Relaxed crystal structures

La4Au2O9 (P-421c), relaxed in r2SCAN:
{"group": "P-42_1c", "cell": {"a": 8.669, "c": 6.294}, "sites": [["La", "8e", 0.1574, 0.8366, 0.2202], ["Au", "4d", 0, 0.5, 0.0839], ["O", "2a", 0, 0, 0], ["O", "8e", 0.2887, 0.9121, 0.8998], ["O", "8e", 0.5795, 0.7774, 0.9177]]}

Ca4Ag4Bi2O9 (P-3), no spin, relaxed in r2SCAN:
{"group": "P-3", "cell": {"a": 5.851, "c": 19.192}, "sites": [["Ca", "2d", "1/3", "2/3", 0.026], ["Ca", "2d", "1/3", "2/3", 0.8638], ["Ca", "2d", "1/3", "2/3", 0.2536], ["Ca", "2d", "1/3", "2/3", 0.7125], ["Bi", "2c", 0, 0, 0.1235], ["Bi", "2c", 0, 0, 0.2941], ["O", "6g", 0.3258, 0.2987, 0.0705], ["O", "6g", 0.2994, 0.0268, 0.2026], ["O", "6g", 0.3535, 0.3753, 0.3386], ["Ag", "2d", "1/3", "2/3", 0.4263], ["Ag", "6g", 0.3402, 0.1874, 0.444]]}

Li4Re2O9 (P-3c1), relaxed in r2SCAN:
{"group": "P-3c1", "cell": {"a": 5.085, "c": 13.793}, "sites": [["Re", "4c", 0, 0, 0.357], ["Li", "4d", "1/3", "2/3", 0.0084], ["Li", "4d", "1/3", "2/3", 0.2853], ["O", "6f", 0.2761, 0, 0.25], ["O", "12g", 0.3167, 0.3031, 0.0871]]}

Ca4Bi2O9 (P63/m), relaxed in r2SCAN:
{"group": "P6_3/m", "cell": {"a": 5.823, "c": 16.316}, "sites": [["Bi", "4f", "1/3", "2/3", 0.1586], ["Ca", "4e", 0, 0, 0.1503], ["Ca", "4f", "1/3", "2/3", 0.9675], ["O", "6h", 0.6405, 0.7536, 0.25], ["O", "12i", 0.6252, 0.9508, 0.0849]]}

Ca4Bi2O9 (R-3c), relaxed in r2SCAN:
{"group": "R-3c", "cell": {"a": 5.772, "c": 48.244}, "sites": [["Bi", "12c", 0, 0, 0.281], ["Ca", "12c", 0, 0, 0.3453], ["Ca", "12c", 0, 0, 0.056], ["O", "18e", 0.721, 0, 0.25], ["O", "36f", 0.6945, 0.7156, 0.1957]]}

Bi2Mg4O9 (R-3c), relaxed in r2SCAN:
{"group": "R-3c", "cell": {"a": 5.306, "c": 45.802}, "sites": [["Bi", "12c", 0, 0, 0.2818], ["Mg", "12c", 0, 0, 0.3468], ["Mg", "12c", 0, 0, 0.0546], ["O", "18e", 0.6926, 0, 0.25], ["O", "36f", 0.6673, 0.6864, 0.1947]]}

Ca4Bi2O9 (R32), relaxed in r2SCAN:
{"group": "R32", "cell": {"a": 5.762, "c": 46.822}, "sites": [["Bi", "6c", 0, 0, 0.0318], ["Bi", "6c", 0, 0, 0.4661], ["Ca", "6c", 0, 0, 0.0965], ["Ca", "6c", 0, 0, 0.3618], ["Ca", "6c", 0, 0, 0.1859], ["Ca", "6c", 0, 0, 0.2571], ["O", "9d", 0.2792, 0, 0], ["O", "9e", 0.7304, 0, 0.5], ["O", "18f", 0.2865, 0.3035, 0.0562], ["O", "18f", 0.6569, 0.7008, 0.4473]]}

Ca4Ag4Bi2O9 (P-3), no spin, relaxed in r2SCAN:
{"group": "P-3", "cell": {"a": 5.869, "c": 20.364}, "sites": [["Ca", "2d", "1/3", "2/3", 0.976], ["Ca", "2c", 0, 0, 0.115], ["Ca", "2d", "1/3", "2/3", 0.7278], ["Ca", "2c", 0, 0, 0.2992], ["Bi", "2d", "1/3", "2/3", 0.1286], ["Bi", "2d", "1/3", "2/3", 0.2904], ["O", "6g", 0.6341, 0.9588, 0.0691], ["O", "6g", 0.6542, 0.699, 0.236], ["O", "6g", 0.6223, 0.9876, 0.3494], ["Ag", "2d", "1/3", "2/3", 0.5686], ["Ag", "6g", 0.6633, 0.8374, 0.4469]]}

Ca4Au2O9 (P-3c1), relaxed in r2SCAN:
{"group": "P-3c1", "cell": {"a": 5.57, "c": 15.271}, "sites": [["Au", "4c", 0, 0, 0.3437], ["Ca", "4d", "1/3", "2/3", 0.027], ["Ca", "4d", "1/3", "2/3", 0.3154], ["O", "6f", 0.2687, 0, 0.25], ["O", "12g", 0.3242, 0.2884, 0.0892]]}

Ca4Ag4Au2O9 (P-3), no spin, relaxed in r2SCAN:
{"group": "P-3", "cell": {"a": 5.697, "c": 19.945}, "sites": [["Ca", "2d", "1/3", "2/3", 0.019], ["Ca", "2d", "1/3", "2/3", 0.8478], ["Ca", "2d", "1/3", "2/3", 0.2633], ["Ca", "2d", "1/3", "2/3", 0.6949], ["Au", "2c", 0, 0, 0.0763], ["Au", "2c", 0, 0, 0.2852], ["O", "6g", 0.3728, 0.3209, 0.069], ["O", "6g", 0.3231, 0.0523, 0.2312], ["O", "6g", 0.2703, 0.317, 0.3439], ["Ag", "2d", "1/3", "2/3", 0.4321], ["Ag", "6g", 0.3339, 0.1705, 0.4436]]}

Mg4As2O9 (P-3c1), relaxed in r2SCAN:
{"group": "P-3c1", "cell": {"a": 5.002, "c": 13.531}, "sites": [["As", "4c", 0, 0, 0.3522], ["Mg", "4d", "1/3", "2/3", 0.0208], ["Mg", "4d", "1/3", "2/3", 0.3119], ["O", "6f", 0.2759, 0, 0.25], ["O", "12g", 0.3302, 0.3022, 0.0892]]}
